Relaxed structures: Fm-3m NiO(100) on P-4m2 InGaAs2(001) [zincblende (100)]

2 cells of NiO(100) on 2 of InGaAs2(001), with [011] along [110]; the film is strained by −0.4% and −0.6% in the plane and +0.5% along its normal. The learned potential PET-MAD placed the film on the substrate, for up to three pairs of terminations. DFT then relaxed up to 6 Å on each side of the interface, with the rest of the substrate held and the rest of the film rigid, and the same atoms of each slab alone.

The strained slab of Fm-3m NiO(100) alone (36 Ni and 36 O atoms), relaxed in r2SCAN+rVV10:
72
Lattice="4.1287 4.1287 0 -4.1287 4.1287 0 0 0 30.24" pbc="T T F"
O -2.053 2.061 6.779
Ni 0.014 2.058 6.794
O -4.117 4.125 6.779
Ni -2.05 4.123 6.794
O 0.011 4.125 6.779
Ni 2.078 4.123 6.794
O -2.053 6.19 6.779
Ni 0.014 6.187 6.794
Ni -2.058 2.067 8.84
Ni -4.123 4.131 8.84
Ni 0.006 4.131 8.84
Ni -2.058 6.195 8.84
O 0.005 2.068 8.855
O -2.059 4.132 8.855
O 2.069 4.132 8.855
O 0.005 6.196 8.855
O -2.058 2.068 10.945
Ni 0.006 2.068 10.941
O -4.122 4.132 10.945
Ni -2.058 4.132 10.941
O 0.006 4.132 10.945
Ni 2.071 4.132 10.941
O -2.058 6.196 10.945
Ni 0.006 6.197 10.941
Ni -2.057 2.068 13.038
O 0.008 2.068 13.038
Ni -4.121 4.133 13.038
O -2.057 4.133 13.038
Ni 0.008 4.133 13.038
O 2.072 4.133 13.038
Ni -2.057 6.197 13.038
O 0.008 6.197 13.038
O 0.004 0.007 15.122
O -2.06 2.072 15.122
Ni 0.004 2.072 15.122
O 2.069 2.072 15.122
Ni -2.06 4.136 15.122
O 0.004 4.136 15.122
Ni 2.068 4.136 15.122
Ni 0.004 6.201 15.122
Ni 0 0.011 17.207
Ni -2.064 2.075 17.207
O 0.001 2.075 17.207
Ni 2.065 2.075 17.207
O -2.064 4.14 17.207
Ni 0 4.14 17.207
O 2.065 4.14 17.207
O 0.001 6.204 17.207
O 0 0.01 19.303
O -2.064 2.074 19.304
Ni 0 2.074 19.322
O 2.065 2.075 19.303
Ni -2.064 4.138 19.322
O 0 4.138 19.304
Ni 2.065 4.138 19.322
Ni 0 6.203 19.322
Ni -0.001 0.009 21.431
Ni -2.065 2.073 21.431
O -0.001 2.074 21.412
Ni 2.063 2.073 21.431
O -2.066 4.137 21.41
Ni -0.001 4.138 21.431
O 2.063 4.138 21.412
O -0.001 6.202 21.41
O 0 0.008 23.547
O -2.065 2.072 23.547
Ni 0 2.072 23.535
O 2.064 2.072 23.547
Ni -2.064 4.136 23.534
O 0 4.136 23.547
Ni 2.064 4.136 23.535
Ni 0 6.201 23.534

The interface (16 As, 8 Ga, 8 In, 36 Ni and 36 O atoms), relaxed in r2SCAN+rVV10:
104
Lattice="4.1287 4.1287 0 -4.1287 4.1287 0 0 0 56" pbc="T T F"
In 0 0.005 7.588
As 0.001 2.473 7.837
As 0.002 5.793 7.839
Ga -2.065 2.064 9.288
Ga 2.063 2.063 9.289
As -2.076 4.127 10.686
As 2.077 4.128 10.684
In 0 0 12.283
In 0 4.129 12.283
As 0 2.064 13.885
As 0 6.193 13.885
Ga -2.064 2.064 15.247
Ga 2.064 2.064 15.247
As -2.064 4.129 16.61
As 2.064 4.129 16.61
In 0 0 18.212
In 0 4.129 18.212
As 0 2.064 19.814
As 0 6.193 19.814
Ga -2.064 2.064 21.177
Ga 2.064 2.064 21.177
As -2.064 4.129 22.539
As 2.064 4.129 22.539
In 0 0 24.141
In 0 4.129 24.141
As 0 2.081 25.77
As 0.001 6.176 25.77
Ga -2.064 2.064 27.182
Ga -2.063 6.192 27.181
As -2.45 4.128 28.638
As 2.453 4.127 28.636
In 0.001 4.125 29.186
Ni -2.116 4.131 31.434
O 0.007 4.129 31.43
Ni 2.128 4.127 31.434
Ni 0.013 2.012 31.591
O -2.057 2.063 31.572
O -2.057 6.191 31.573
Ni 0.008 6.238 31.588
O -4.122 4.127 31.652
Ni -2.063 2.066 33.605
O 0 2.088 33.625
Ni 2.067 2.066 33.607
Ni -4.125 4.131 33.647
O -2.046 4.131 33.606
Ni 0.003 4.13 33.6
O 2.052 4.13 33.605
O -0.001 6.179 33.625
O -0.003 0.008 35.712
O -2.067 2.072 35.706
Ni -0.003 2.075 35.706
O 2.062 2.072 35.707
Ni -2.064 4.136 35.693
O -0.003 4.137 35.699
Ni 2.059 4.137 35.693
Ni -0.002 6.198 35.705
Ni -0.008 0.013 37.783
Ni -2.072 2.078 37.783
O -0.008 2.078 37.783
Ni 2.057 2.078 37.783
O -2.072 4.142 37.783
Ni -0.008 4.142 37.783
O 2.057 4.142 37.783
O -0.008 6.206 37.783
O -0.011 0.017 39.867
O -2.076 2.081 39.867
Ni -0.011 2.081 39.867
O 2.053 2.081 39.867
Ni -2.076 4.146 39.867
O -0.011 4.146 39.867
Ni 2.053 4.146 39.867
Ni -0.011 6.21 39.867
Ni -0.015 0.021 41.952
Ni -2.079 2.085 41.952
O -0.015 2.085 41.952
Ni 2.05 2.085 41.952
O -2.079 4.149 41.952
Ni -0.015 4.149 41.952
O 2.05 4.149 41.952
O -0.015 6.214 41.952
O -0.015 0.019 44.049
O -2.079 2.084 44.048
O 2.049 2.084 44.049
O -0.015 4.148 44.048
Ni -0.015 2.084 44.067
Ni -2.079 4.148 44.067
Ni 2.049 4.148 44.067
Ni -0.015 6.212 44.067
Ni -0.016 0.018 46.176
Ni -2.081 2.083 46.176
O -0.017 2.083 46.155
Ni 2.048 2.083 46.176
O -2.081 4.147 46.157
Ni -0.016 4.147 46.176
O 2.048 4.147 46.155
O -0.016 6.212 46.157
O -0.015 0.017 48.292
O -2.08 2.082 48.292
Ni -0.015 2.081 48.279
O 2.049 2.081 48.292
Ni -2.08 4.146 48.28
O -0.015 4.146 48.292
Ni 2.049 4.146 48.279
Ni -0.015 6.21 48.28
